Relaxed structures from a DFT study of these cases:
- methoxo(methyl)bis(methylcyclopentadienyl)hafnium adsorbed on a full inhibitor layer of trimethoxy(propyl)silane (bound by Si(nPr)(OMe)3 + H* → SiC5H13O2* + CH4O; 2.8 per nm²) on amorphous SiO2 with 4.1 OH per nm²
- the reaction O-[C5H13O2Si]* + Hf(MeCp)2Me(OMe) → O-Hf(MeCp)2(OMe)* + [C5H13O2Si]Me (Hf(MeCp)2Me(OMe) = methoxo(methyl)bis(methylcyclopentadienyl)hafnium) at a full inhibitor layer of trimethoxy(propyl)silane (bound by Si(nPr)(OMe)3 + H* → SiC5H13O2* + CH4O; 2.8 per nm²) on amorphous SiO2 with 4.1 OH per nm²
- the reaction O-H* + Hf(MeCp)2Me(OMe) → O-Hf(MeCp)2Me* + MeOH (Hf(MeCp)2Me(OMe) = methoxo(methyl)bis(methylcyclopentadienyl)hafnium) at a full inhibitor layer of trimethoxy(propyl)silane (bound by Si(nPr)(OMe)3 + H* → SiC5H13O2* + CH4O; 2.8 per nm²) on amorphous SiO2 with 4.1 OH per nm²
- the reaction O-H* + Hf(MeCp)2Me(OMe) → O-Hf(MeCp)2(OMe)* + CH4 (Hf(MeCp)2Me(OMe) = methoxo(methyl)bis(methylcyclopentadienyl)hafnium) at a full inhibitor layer of trimethoxy(propyl)silane (bound by Si(nPr)(OMe)3 + H* → SiC5H13O2* + CH4O; 2.8 per nm²) on amorphous SiO2 with 4.1 OH per nm²
- methoxo(methyl)bis(methylcyclopentadienyl)hafnium adsorbed on a full inhibitor layer of trimethoxy(propyl)silane (bound by Si(nPr)(OMe)3 + H* → SiC5H13O2* + CH4O; 2.8 per nm²), less one molecule per cell, on amorphous SiO2 with 4.1 OH per nm²
- the reaction O-H* + Hf(MeCp)2Me(OMe) → O-Hf(MeCp)2Me* + MeOH (Hf(MeCp)2Me(OMe) = methoxo(methyl)bis(methylcyclopentadienyl)hafnium) at a full inhibitor layer of trimethoxy(propyl)silane (bound by Si(nPr)(OMe)3 + H* → SiC5H13O2* + CH4O; 2.8 per nm²), less one molecule per cell, on amorphous SiO2 with 4.1 OH per nm²
- the reaction O-H* + Hf(MeCp)2Me(OMe) → O-Hf(MeCp)2(OMe)* + CH4 (Hf(MeCp)2Me(OMe) = methoxo(methyl)bis(methylcyclopentadienyl)hafnium) at a full inhibitor layer of trimethoxy(propyl)silane (bound by Si(nPr)(OMe)3 + H* → SiC5H13O2* + CH4O; 2.8 per nm²), less one molecule per cell, on amorphous SiO2 with 4.1 OH per nm²
- the reaction O-[C5H13O2Si]* + Hf(MeCp)2Me(OMe) → O-Hf(MeCp)2(OMe)* + [C5H13O2Si]Me (Hf(MeCp)2Me(OMe) = methoxo(methyl)bis(methylcyclopentadienyl)hafnium) at a full inhibitor layer of trimethoxy(propyl)silane (bound by Si(nPr)(OMe)3 + H* → SiC5H13O2* + CH4O; 2.8 per nm²), less one molecule per cell, on amorphous SiO2 with 4.1 OH per nm²

They can include metastable forms and reference structures, such as a clean host or a free molecule. Learned potentials proposed many of the starting structures, and made any amorphous part.

A slab (C15H48O66Si32), relaxed in r2SCAN+rVV10 with the first 34 atoms held:
161
Lattice="12.0481 0 0 -0.1842 12.0409 0 0 0 30" pbc="T T F"
H 6.495 8.504 6
H 1.397 2.37 6.221
H 5.891 4.253 6.189
H 11.44 11.547 6.235
O 0.269 11.591 6.618
O 0.771 2.226 6.933
O 8.161 3.645 7.092
H 10.633 4.226 7.212
Si 6.606 3.958 7.436
Si 6.571 8.685 7.449
Si 0.771 0.764 7.654
O 7.192 10.182 7.744
H 2.94 4.14 7.884
Si 9.444 3.98 8.027
O 5.941 2.668 8.148
O 7.549 7.546 8.092
O 5.076 8.57 8.086
O 2.237 0.405 8.21
O 6.488 5.182 8.481
O 9.145 0.083 8.704
O 11.695 0.874 8.784
O 9.067 5.368 8.81
O 3.884 10.753 8.875
O 9.703 2.679 8.951
Si 7.654 6.183 8.968
Si 7.948 10.878 9.001
Si 3.326 0.06 9.346
Si 10.2 1.178 9.301
Si 4.285 9.267 9.312
O 8.806 9.659 9.647
O 2.968 8.441 9.835
O 6.863 11.426 10.101
O 5.329 9.28 10.562
O 2.308 11.819 10.685
Si 3.012 4.301 9.329
O 3.029 5.897 9.463
O 4.47 1.161 9.66
Si 5.361 2.513 9.662
O 4.372 3.737 9.99
O 1.788 3.622 10.152
O 7.313 6.462 10.517
Si 2.859 7.023 10.576
O 6.532 2.62 10.785
O 10.355 1.109 10.904
Si 9.189 9.477 11.218
O 1.416 6.785 11.284
O 10.658 10.054 11.485
O 11.729 3.29 11.578
O 4.135 7.037 11.591
Si 1.297 3.333 11.67
O 9.026 7.959 11.733
Si 7.109 11.485 11.718
O 9.033 3.172 11.761
Si 10.448 2.369 11.932
Si 4.996 8.392 11.919
O 7.954 0.864 12.045
Si 7.599 2.437 11.991
Si 7.69 7.064 11.962
Si 1.992 0.312 12.113
O 8.155 10.339 12.102
O 1.972 1.943 12.205
O 0.308 11.857 12.349
O 6.425 7.94 12.52
O 1.722 4.582 12.653
Si 1.19 6.124 12.752
Si 11.402 10.645 12.789
O 5.892 11.315 12.782
O 4.029 9.252 12.89
O 8.004 5.902 13.019
O 2.755 11.622 13.204
O 0.245 9.384 13.279
O 10.729 1.827 13.419
O 11.732 6.115 13.362
O 7.053 2.79 13.475
O 1.94 7.211 13.722
Si 3.357 10.301 13.919
O 10.373 11.272 13.888
Si 1.126 8.515 14.314
Si 5.92 11.339 14.429
Si 10.261 0.725 14.503
O 9.325 4.181 14.514
Si 8.594 5.634 14.501
O 8.714 1.044 14.831
O 2.261 9.531 14.847
Si 7.353 1.946 14.855
Si 11.285 6.537 14.887
O 9.696 6.789 14.859
O 4.481 10.802 14.944
O 6.206 0.802 14.969
H 2.061 1.851 15.066
H 10.075 4.075 15.112
H 4.335 7.172 15.079
O 7.014 10.326 15.054
H 2.001 0.1 15.357
O 0.063 7.867 15.352
H 2.085 4.185 15.578
O 7.411 5.596 15.606
H 9.855 9.492 15.619
H 4.573 4.306 15.67
C 2.239 1.065 15.806
H 6.925 6.439 15.768
O 11.093 0.925 15.862
O 11.633 5.323 15.904
O 6.08 7.898 15.892
H 7.184 3.846 16.034
C 4.688 7.614 16.013
H 3.294 1.066 16.081
H 2.591 5.761 16.123
O 7.223 2.88 16.153
H 4.11 8.514 16.217
Si 6.846 9.294 16.326
C 2.566 4.703 16.413
C 3.985 4.179 16.582
C 9.525 9.434 16.655
H 3.98 3.116 16.83
H 4.536 6.899 16.823
O 8.295 8.726 16.755
O 0.068 10.917 16.85
O 1.445 1.282 16.969
Si 0.022 0.485 17.089
H 9.431 10.448 17.051
H 10.274 8.893 17.233
H 4.509 4.693 17.393
H 4.881 10.233 17.438
H 9.089 3.75 17.543
Si -0.004 5.191 17.494
H 0.768 9.108 17.492
H 8.926 0.477 17.576
H 1.964 10.427 17.556
C 1.708 4.527 17.676
C 5.936 10.124 17.713
C 0.913 10.166 17.715
H 6.309 11.15 17.809
H 1.653 3.464 17.928
H 9.354 5.467 17.931
O 11.843 6.717 18.065
O 10.994 4.187 18.23
C 9.586 4.439 18.228
H 2.192 5.025 18.526
C 8.919 0.58 18.665
C 11.448 0.878 18.784
H 11.269 1.957 18.834
H 0.662 10.341 18.767
H 8.74 1.636 18.879
H 5.724 8.353 18.937
H 8.07 0.014 19.052
C 6.055 9.391 19.054
H 10.167 11.077 19.122
H 9.202 4.271 19.236
C 10.223 0.11 19.296
H 7.108 9.335 19.345
H 0.258 0.696 19.442
C 11.881 7.022 19.45
H 11.439 8.009 19.592
H 0.864 7.045 19.817
H 4.187 10.106 19.89
H 11.314 6.295 20.038
C 5.246 10.062 20.157
H 5.584 11.088 20.317
H 10.151 0.231 20.381
H 5.333 9.526 21.104

A slab (C15H48O66Si32), relaxed in r2SCAN+rVV10 with the first 34 atoms held:
161
Lattice="12.0481 0 0 -0.1842 12.0409 0 0 0 30" pbc="T T F"
H 6.495 8.504 6
H 1.397 2.37 6.221
H 5.891 4.253 6.189
H 11.44 11.547 6.235
O 0.269 11.591 6.618
O 0.771 2.226 6.933
O 8.161 3.645 7.092
H 10.633 4.226 7.212
Si 6.606 3.958 7.436
Si 6.571 8.685 7.449
Si 0.771 0.764 7.654
O 7.192 10.182 7.744
H 2.94 4.14 7.884
Si 9.444 3.98 8.027
O 5.941 2.668 8.148
O 7.549 7.546 8.092
O 5.076 8.57 8.086
O 2.237 0.405 8.21
O 6.488 5.182 8.481
O 9.145 0.083 8.704
O 11.695 0.874 8.784
O 9.067 5.368 8.81
O 3.884 10.753 8.875
O 9.703 2.679 8.951
Si 7.654 6.183 8.968
Si 7.948 10.878 9.001
Si 3.326 0.06 9.346
Si 10.2 1.178 9.301
Si 4.285 9.267 9.312
O 8.806 9.659 9.647
O 2.968 8.441 9.835
O 6.863 11.426 10.101
O 5.329 9.28 10.562
O 2.308 11.819 10.685
Si 3.021 4.305 9.33
O 3.027 5.898 9.483
O 4.473 1.161 9.663
Si 5.366 2.512 9.663
O 4.384 3.741 9.992
O 1.8 3.609 10.138
O 7.303 6.464 10.519
Si 2.844 7.029 10.591
O 6.557 2.624 10.772
O 10.342 1.087 10.901
Si 9.195 9.471 11.217
O 1.401 6.786 11.3
O 11.742 3.271 11.545
O 10.669 10.026 11.488
O 4.118 7.055 11.611
Si 1.313 3.328 11.658
O 9.013 7.956 11.728
Si 7.111 11.472 11.72
O 9.062 3.16 11.837
Si 10.488 2.332 11.922
Si 4.969 8.417 11.924
O 7.962 0.853 12.034
Si 7.598 2.417 11.994
Si 7.66 7.088 11.963
Si 1.982 0.311 12.115
O 8.167 10.337 12.102
O 1.979 1.941 12.198
O 0.286 11.868 12.3
O 6.404 7.976 12.523
O 1.731 4.576 12.636
Si 1.184 6.112 12.771
Si 11.412 10.646 12.782
O 5.905 11.304 12.791
O 4 9.3 12.867
O 7.944 5.951 13.051
O 0.281 9.411 13.286
O 2.696 11.634 13.252
O 10.762 1.834 13.418
O 11.74 6.064 13.409
O 7.051 2.777 13.47
H 9.336 3.871 13.575
O 1.938 7.199 13.733
Si 3.331 10.313 13.942
O 10.377 11.289 13.864
Si 1.13 8.507 14.326
Si 5.918 11.328 14.441
Si 10.282 0.734 14.507
O 9.301 4.217 14.476
Si 8.581 5.669 14.516
O 8.736 1.077 14.823
H 4.875 7.542 14.776
Si 7.351 1.945 14.867
H 1.074 2.825 14.92
Si 11.289 6.509 14.936
O 9.702 6.799 14.858
O 2.283 9.491 14.871
O 4.472 10.814 14.947
O 6.22 0.791 14.97
O 7.004 10.319 15.083
H 2.346 1.599 15.181
O 0.048 7.879 15.346
H 9.644 9.307 15.345
C 1.826 2.456 15.623
O 7.471 5.603 15.687
H 2.555 3.247 15.802
O 11.118 0.898 15.856
C 4.98 7.631 15.858
O 11.694 5.374 16.008
H 7.118 6.469 16.005
H 7.24 3.845 16.066
O 7.174 2.878 16.152
O 6.337 7.935 16.194
H 4.297 8.397 16.225
H 4.723 6.675 16.316
C 9.646 9.585 16.397
Si 6.938 9.45 16.485
H 9.781 10.663 16.483
O 0.826 11.472 16.706
H 9.774 3.124 16.84
O 1.22 2.116 16.865
H 10.466 9.074 16.896
Si 0.218 0.838 17.01
H 2.222 6.886 16.977
O 8.432 9.19 17.032
H 2.856 11.715 17.101
H 2.196 10.083 17.318
H 4.864 10.25 17.53
C 1.992 11.144 17.454
H 8.956 4.476 17.648
Si 11.614 5.442 17.652
C 9.653 3.647 17.789
C 5.929 10.303 17.781
H 6.176 11.373 17.759
O 10.66 6.756 17.877
C 1.923 6.958 18.028
H 1.215 7.793 18.073
H 9.504 0.381 18.177
H 1.848 4.785 18.23
O 10.918 4.111 18.267
C 1.22 5.657 18.441
H 9.237 2.961 18.528
H 1.856 11.341 18.524
H 3.617 8.21 18.577
C 11.539 0.888 18.71
H 10.269 11.053 18.714
H 3.882 6.484 18.841
C 10.257 0.07 18.911
C 3.136 7.281 18.891
H 11.364 1.939 18.956
H 9.441 7.955 18.982
C 10.268 7.262 19.142
H 5.931 8.679 19.214
C 6.167 9.748 19.192
H 0.256 0.548 19.419
H 7.231 9.826 19.434
H 1.061 5.65 19.527
H 11.095 7.8 19.621
H 9.939 6.458 19.809
H 2.847 7.395 19.939
H 4.271 10.372 20.041
C 5.34 10.475 20.245
H 5.573 11.543 20.249
C 9.69 0.223 20.317
H 8.578 11.7 20.44
H 9.479 1.271 20.54
H 10.218 11.905 21.065
H 5.529 10.084 21.247

A slab (C15H48O66Si32), relaxed in r2SCAN+rVV10 with the first 34 atoms held:
161
Lattice="12.0481 0 0 -0.1842 12.0409 0 0 0 30" pbc="T T F"
H 6.495 8.504 6
H 1.397 2.37 6.221
H 5.891 4.253 6.189
H 11.44 11.547 6.235
O 0.269 11.591 6.618
O 0.771 2.226 6.933
O 8.161 3.645 7.092
H 10.633 4.226 7.212
Si 6.606 3.958 7.436
Si 6.571 8.685 7.449
Si 0.771 0.764 7.654
O 7.192 10.182 7.744
H 2.94 4.14 7.884
Si 9.444 3.98 8.027
O 5.941 2.668 8.148
O 7.549 7.546 8.092
O 5.076 8.57 8.086
O 2.237 0.405 8.21
O 6.488 5.182 8.481
O 9.145 0.083 8.704
O 11.695 0.874 8.784
O 9.067 5.368 8.81
O 3.884 10.753 8.875
O 9.703 2.679 8.951
Si 7.654 6.183 8.968
Si 7.948 10.878 9.001
Si 3.326 0.06 9.346
Si 10.2 1.178 9.301
Si 4.285 9.267 9.312
O 8.806 9.659 9.647
O 2.968 8.441 9.835
O 6.863 11.426 10.101
O 5.329 9.28 10.562
O 2.308 11.819 10.685
Si 3.019 4.305 9.33
O 3.037 5.899 9.477
O 4.472 1.16 9.659
Si 5.365 2.51 9.665
O 4.378 3.737 9.992
O 1.792 3.626 10.146
O 7.312 6.463 10.518
Si 2.856 7.028 10.586
O 6.537 2.614 10.79
O 10.356 1.095 10.904
Si 9.195 9.474 11.214
O 1.409 6.787 11.289
O 10.67 10.043 11.462
O 11.73 3.291 11.559
O 4.124 7.054 11.609
Si 1.302 3.336 11.663
O 9.027 7.958 11.729
Si 7.116 11.482 11.719
O 9.041 3.172 11.769
Si 10.456 2.361 11.91
Si 4.987 8.41 11.929
O 7.969 0.86 12.046
Si 7.603 2.43 12
Si 7.683 7.074 11.962
Si 1.994 0.317 12.115
O 8.166 10.338 12.099
O 1.975 1.95 12.199
O 0.3 11.875 12.323
O 6.42 7.952 12.521
O 1.714 4.583 12.65
Si 1.177 6.124 12.757
Si 11.407 10.653 12.761
O 5.905 11.312 12.786
O 4.029 9.28 12.897
O 7.996 5.918 13.027
O 2.751 11.635 13.206
O 0.259 9.407 13.267
O 10.727 1.879 13.424
O 11.718 6.089 13.371
O 7.067 2.776 13.485
O 1.917 7.211 13.731
O 10.353 11.294 13.827
Si 3.347 10.326 13.939
H 10.085 3.939 14.202
Si 1.12 8.533 14.315
Si 5.927 11.332 14.435
Si 10.291 0.732 14.493
Si 8.587 5.636 14.509
O 9.257 4.165 14.631
O 9.694 6.788 14.848
O 8.766 1.082 14.877
H 3.274 1.806 14.911
Si 7.378 1.95 14.879
Si 11.284 6.543 14.899
O 2.271 9.52 14.852
O 6.252 0.788 14.975
H 4.343 7.461 14.974
O 4.483 10.821 14.952
O 7.009 10.305 15.061
H 1.75 2.658 15.244
O 0.038 7.897 15.34
C 2.447 1.898 15.615
O 7.426 5.59 15.631
O 1.82 0.626 15.725
H 9.769 9.785 15.684
O 11.2 0.85 15.813
H 6.949 6.436 15.807
O 11.683 5.372 15.932
C 4.715 7.602 15.99
O 6.114 7.881 15.958
H 7.223 3.838 16.079
O 7.186 2.871 16.175
Si 6.859 9.3 16.355
H 4.155 8.411 16.462
Si 0.481 0.326 16.609
H 2.848 2.218 16.581
H 4.559 6.68 16.555
C 9.518 9.55 16.718
O 0.167 10.742 16.714
O 8.324 8.771 16.782
H 10.016 2.894 17.085
H 2.142 6.132 17.066
H 10.326 8.962 17.146
H 9.417 10.482 17.284
H 2.042 10.097 17.359
H 4.976 10.468 17.411
H 9.33 4.479 17.469
H 2.152 4.466 17.593
Si 11.961 5.416 17.558
H 0.687 8.957 17.565
C 0.983 10.004 17.622
C 5.964 10.134 17.747
C 1.742 5.455 17.832
C 9.948 3.663 17.854
H 6.508 11.056 17.994
H 0.579 2.201 18.164
O 11.259 4.107 18.221
O 11.313 6.786 18.167
H 9.24 6.947 18.201
C 0.54 1.112 18.278
H 10.463 0.993 18.637
H 0.839 10.352 18.65
H 9.468 3.249 18.742
H 5.342 8.31 18.736
H 1.476 0.825 18.775
C 10.089 6.888 18.887
C 5.828 9.257 18.998
C 11.389 0.751 19.166
C 2.204 5.901 19.224
H 3.298 5.952 19.244
H 11.177 11.709 19.333
H 1.843 6.917 19.412
H 6.824 8.989 19.364
H 10.122 7.805 19.477
H 9.96 6.038 19.563
H 4.021 10.175 19.764
C 5.033 9.939 20.104
H 2.047 3.948 20.155
H 11.426 2.558 20.35
C 1.719 4.975 20.332
H 0.628 4.959 20.386
H 5.506 10.877 20.402
C 11.418 1.477 20.505
H 4.95 9.306 20.99
H 0.269 1.218 21.069
H 10.552 1.224 21.121
H 2.098 5.287 21.307

A slab (C29H68HfO67Si32), relaxed in r2SCAN+rVV10 with the first 34 atoms held:
197
Lattice="12.0481 0 0 -0.1842 12.0409 0 0 0 32.5" pbc="T T F"
H 6.495 8.504 6
H 1.397 2.37 6.221
H 5.891 4.253 6.189
H 11.44 11.547 6.236
O 0.269 11.591 6.618
O 0.771 2.226 6.933
O 8.161 3.645 7.092
H 10.633 4.226 7.212
Si 6.606 3.958 7.436
Si 6.571 8.685 7.449
Si 0.771 0.764 7.654
O 7.192 10.182 7.744
H 2.94 4.14 7.884
Si 9.444 3.98 8.027
O 5.941 2.668 8.148
O 7.549 7.546 8.092
O 5.076 8.57 8.086
O 2.237 0.405 8.21
O 6.488 5.182 8.481
O 9.145 0.083 8.704
O 11.695 0.874 8.784
O 9.067 5.368 8.81
O 3.884 10.753 8.875
O 9.703 2.679 8.951
Si 7.654 6.183 8.968
Si 7.948 10.878 9.001
Si 3.326 0.06 9.347
Si 10.2 1.178 9.301
Si 4.285 9.267 9.312
O 8.806 9.659 9.647
O 2.968 8.441 9.835
O 6.863 11.426 10.101
O 5.329 9.28 10.562
O 2.308 11.819 10.685
Si 3.016 4.312 9.333
O 3.023 5.903 9.506
O 4.476 1.161 9.664
Si 5.367 2.514 9.668
O 4.376 3.738 9.993
O 1.783 3.632 10.138
O 7.303 6.466 10.521
Si 2.836 7.039 10.611
O 6.549 2.635 10.795
O 10.347 1.083 10.898
Si 9.199 9.462 11.211
O 1.398 6.805 11.334
O 10.688 9.999 11.433
O 11.739 3.267 11.574
O 4.106 7.072 11.635
Si 1.308 3.345 11.661
O 9.006 7.952 11.739
Si 7.127 11.477 11.716
O 9.077 3.162 11.838
Si 10.491 2.315 11.935
Si 4.966 8.434 11.931
O 7.979 0.859 12.015
Si 7.613 2.421 12.004
Si 7.648 7.088 11.971
Si 1.979 0.333 12.101
O 8.187 10.345 12.099
O 1.994 1.96 12.176
O 0.278 11.896 12.259
O 6.398 7.988 12.528
O 1.716 4.588 12.648
Si 11.449 10.627 12.708
Si 1.171 6.122 12.803
O 5.924 11.32 12.792
O 4 9.334 12.864
O 7.906 5.948 13.066
O 0.386 9.423 13.155
O 2.689 11.674 13.246
O 10.76 1.778 13.419
O 11.727 6.083 13.449
O 7.12 2.769 13.499
H 9.322 3.917 13.585
O 1.933 7.195 13.777
O 10.401 11.208 13.808
Si 3.326 10.356 13.93
Si 1.138 8.544 14.287
Si 5.927 11.375 14.44
Si 10.305 0.638 14.48
H 4.889 2.88 14.46
O 9.315 4.261 14.489
Si 8.528 5.676 14.546
H 1.676 2.263 14.688
O 8.765 0.981 14.805
H 0.189 3.247 14.845
Si 7.442 1.932 14.902
Si 11.24 6.604 14.943
O 9.641 6.828 14.869
H 4.527 7.68 14.866
O 2.282 9.524 14.858
O 4.469 10.872 14.926
O 6.239 0.835 14.965
H 4.577 5.452 15.016
O 6.998 10.387 15.127
C 1.136 2.976 15.317
O -0.032 8.017 15.265
H 9.616 9.367 15.343
C 4.491 3.275 15.379
H 1.746 3.87 15.425
C 4.316 4.639 15.673
O 7.375 5.661 15.695
O 11.142 0.706 15.84
H 6.998 6.555 15.892
C 4.763 7.901 15.908
O 11.689 5.584 16.106
O 6.177 8.017 16.072
O 7.394 2.874 16.169
H 4.25 8.814 16.2
C 9.563 9.59 16.406
O 1.252 11.824 16.373
C 4.052 2.527 16.493
H 4.401 7.091 16.535
Si 6.876 9.461 16.482
H 9.619 10.671 16.549
H 4.088 1.452 16.583
O 0.903 2.44 16.615
Si 0.363 0.926 16.843
H 3.251 11.542 16.784
H 10.481 2.848 16.908
H 10.399 9.111 16.91
H 9.405 4.229 17.027
C 3.749 4.73 16.971
O 8.362 9.076 16.972
H 2.004 7.414 17.153
C 2.277 11.345 17.229
Hf 6.033 3.774 17.338
H 2.163 10.266 17.342
C 3.572 3.421 17.483
H 3.494 5.636 17.495
C 10.036 3.556 17.604
H 4.826 10.188 17.64
H 9.362 0.552 17.656
Si 11.546 5.695 17.742
H 5.945 6.56 17.845
O 10.408 6.862 17.913
C 5.895 10.214 17.869
H 6.148 11.274 17.965
H 7.703 0.907 18.147
H 0.805 8.294 18.06
H 8.401 5.604 18.213
C 1.603 7.549 18.165
H 2.248 11.807 18.222
H 9.406 3.033 18.322
O 11.062 4.255 18.314
C 8.631 0.43 18.45
C 12.026 0.744 18.645
C 6.204 5.795 18.565
H 10.642 10.983 18.624
O 6.101 2.463 18.713
H 1.768 5.433 18.653
C 1.014 6.221 18.657
H 3.08 9.042 18.743
H 8.294 11.412 18.653
C 2.956 3.046 18.789
H 1.881 3.238 18.764
C 7.55 5.37 18.834
H 11.216 1.432 18.906
H 0.293 10.688 18.879
H 3.095 1.982 18.982
H 9.198 8.065 19.024
C 2.688 8.085 19.088
H 5.844 8.428 19.094
C 11.523 11.369 19.14
H 0.848 1.13 19.19
H 3.533 7.397 19.157
C 10.112 7.489 19.156
C 6.159 9.471 19.191
H 8.998 0.916 19.354
H 10.925 8.164 19.448
H 7.236 9.431 19.378
H 5.037 0.919 19.551
H 3.39 3.595 19.626
C 5.435 5.469 19.725
H 0.709 6.325 19.707
C 5.744 1.712 19.822
H 4.379 5.653 19.86
H 9.952 6.754 19.949
C 7.58 4.786 20.109
H 2.301 8.229 20.1
H 4.395 10.22 20.221
H 6.634 1.24 20.253
H 9.685 4.359 20.298
C 5.467 10.097 20.395
H 5.287 2.349 20.588
H 5.882 11.081 20.617
C 11.293 11.321 20.645
H 8.628 3.022 20.739
C 6.277 4.872 20.655
C 8.735 4.114 20.773
H 10.465 11.972 20.933
H 11.057 10.31 20.985
H 0.132 11.659 21.187
H 5.591 9.472 21.281
H 5.981 4.479 21.618
H 8.793 4.388 21.83

A slab (C28H64HfO67Si32), relaxed in r2SCAN+rVV10 with the first 34 atoms held:
192
Lattice="12.0481 0 0 -0.1842 12.0409 0 0 0 32.5" pbc="T T F"
H 6.495 8.504 6
H 1.397 2.37 6.221
H 5.891 4.253 6.189
H 11.44 11.547 6.236
O 0.269 11.591 6.618
O 0.771 2.226 6.933
O 8.161 3.645 7.092
H 10.633 4.226 7.212
Si 6.606 3.958 7.436
Si 6.571 8.685 7.449
Si 0.771 0.764 7.654
O 7.192 10.182 7.744
H 2.94 4.14 7.884
Si 9.444 3.98 8.027
O 5.941 2.668 8.148
O 7.549 7.546 8.092
O 5.076 8.57 8.086
O 2.237 0.405 8.21
O 6.488 5.182 8.481
O 9.145 0.083 8.704
O 11.695 0.874 8.784
O 9.067 5.368 8.81
O 3.884 10.753 8.875
O 9.703 2.679 8.951
Si 7.654 6.183 8.968
Si 7.948 10.878 9.001
Si 3.326 0.06 9.347
Si 10.2 1.178 9.301
Si 4.285 9.267 9.312
O 8.806 9.659 9.647
O 2.968 8.441 9.835
O 6.863 11.426 10.101
O 5.329 9.28 10.562
O 2.308 11.819 10.685
Si 3.016 4.305 9.333
O 3.033 5.898 9.491
O 4.478 1.159 9.665
Si 5.371 2.511 9.672
O 4.376 3.733 9.995
O 1.784 3.624 10.142
O 7.294 6.481 10.509
Si 2.853 7.031 10.598
O 6.545 2.629 10.81
O 10.343 1.082 10.901
Si 9.208 9.47 11.206
O 1.418 6.786 11.319
O 10.697 10.012 11.422
O 11.746 3.25 11.6
O 4.127 7.061 11.617
Si 1.317 3.33 11.667
O 9.024 7.958 11.721
Si 7.118 11.469 11.719
O 9.068 3.146 11.86
Si 4.981 8.423 11.931
O 7.956 0.852 12.046
Si 10.486 2.305 11.95
Si 7.597 2.417 12.034
Si 7.667 7.094 11.952
Si 1.994 0.318 12.113
O 8.19 10.345 12.094
O 2.003 1.945 12.185
O 0.297 11.876 12.304
O 6.418 7.986 12.523
O 1.749 4.572 12.647
Si 11.436 10.618 12.72
Si 1.208 6.108 12.79
O 5.911 11.289 12.789
O 4.01 9.301 12.882
O 7.96 5.935 13.006
O 0.337 9.394 13.192
O 2.723 11.658 13.247
O 10.747 1.76 13.436
O 11.768 6.059 13.433
O 7.1 2.775 13.53
H 9.3 3.905 13.571
O 1.96 7.197 13.756
O 10.355 11.201 13.788
Si 3.343 10.333 13.94
Si 1.144 8.525 14.292
Si 5.925 11.347 14.438
Si 10.266 0.62 14.486
O 9.318 4.264 14.469
Si 8.559 5.698 14.5
H 1.773 2.09 14.742
H 4.826 2.713 14.697
O 8.745 1.007 14.842
O 9.696 6.83 14.815
Si 7.401 1.934 14.937
H 0.274 3.055 14.862
Si 11.278 6.564 14.926
O 2.275 9.523 14.855
O 6.224 0.808 14.952
O 4.481 10.825 14.956
O 7.024 10.368 15.098
H 4.229 7.631 15.163
O 0.024 7.953 15.301
H 9.794 9.393 15.338
C 1.211 2.794 15.361
H 4.71 5.281 15.368
H 1.805 3.697 15.485
C 4.44 3.097 15.626
O 7.404 5.72 15.614
O 11.105 0.629 15.844
H 6.975 6.585 15.785
C 4.359 4.462 15.974
O 6.063 8.014 16.029
O 11.702 5.511 16.073
C 4.648 7.883 16.138
O 7.303 2.831 16.238
H 10.725 3.056 16.371
Si 6.913 9.376 16.401
C 9.573 9.502 16.396
H 4.187 8.804 16.492
H 9.478 10.565 16.633
O 1.072 11.586 16.607
H 3.886 1.258 16.725
O 0.955 2.252 16.651
C 3.924 2.337 16.688
O 8.383 8.791 16.723
H 4.42 7.081 16.84
Si 0.26 0.812 16.919
H 9.286 3.902 16.903
H 10.39 9.073 16.973
H 2.594 10.324 17.089
C 10.144 3.335 17.245
C 3.757 4.537 17.248
H 2.009 7.226 17.294
C 1.953 11.055 17.58
C 3.502 3.221 17.717
Hf 5.973 3.391 17.655
Si 11.481 5.55 17.697
H 5.214 10.634 17.706
H 9.779 2.443 17.751
H 3.548 5.443 17.791
H 6.302 6.481 17.895
O 10.344 6.717 17.877
C 6.181 10.163 17.912
H 2.586 11.829 18.029
H 8.568 5.152 18.102
H 0.747 8.104 18.106
O 10.957 4.081 18.161
H 6.844 10.98 18.22
C 1.531 7.356 18.272
H 1.399 10.553 18.38
H 9.594 12.013 18.483
O 6.021 1.663 18.552
C 6.471 5.652 18.561
C 11.772 0.771 18.695
C 7.686 4.933 18.675
H 1.648 5.224 18.698
C 0.906 6.023 18.704
H 5.362 8.328 18.695
H 10.822 10.784 18.658
H 1.754 2.941 18.908
H 9.168 7.995 18.927
H 3.003 8.817 18.942
H 11.443 1.77 18.996
C 2.838 2.842 19.001
C 6.06 9.103 19.021
C 10.514 11.769 19.026
C 9.992 7.308 19.116
H 7.021 8.592 19.14
H 0.618 0.569 19.299
H 3.053 1.804 19.259
C 2.536 7.89 19.282
H 4.901 0.17 19.403
C 5.576 5.13 19.523
H 3.338 7.171 19.466
H 10.834 7.867 19.539
H 8.434 1.996 19.637
C 5.663 0.916 19.661
C 7.543 3.953 19.684
H 4.57 5.462 19.72
H 0.56 6.096 19.744
H 3.165 3.465 19.837
H 9.664 6.555 19.841
H 9.565 3.305 19.995
H 6.531 0.376 20.057
C 8.547 2.952 20.157
C 6.226 4.08 20.192
H 2.055 8.089 20.243
H 4.635 10.114 20.319
C 5.603 9.611 20.382
H 5.257 1.535 20.472
C 10.219 11.676 20.517
H 9.432 10.946 20.725
H 6.318 10.317 20.807
H 10.08 0.601 20.912
H 5.797 3.47 20.973
H 5.5 8.778 21.081
H 11.111 11.375 21.072
H 8.411 2.756 21.223
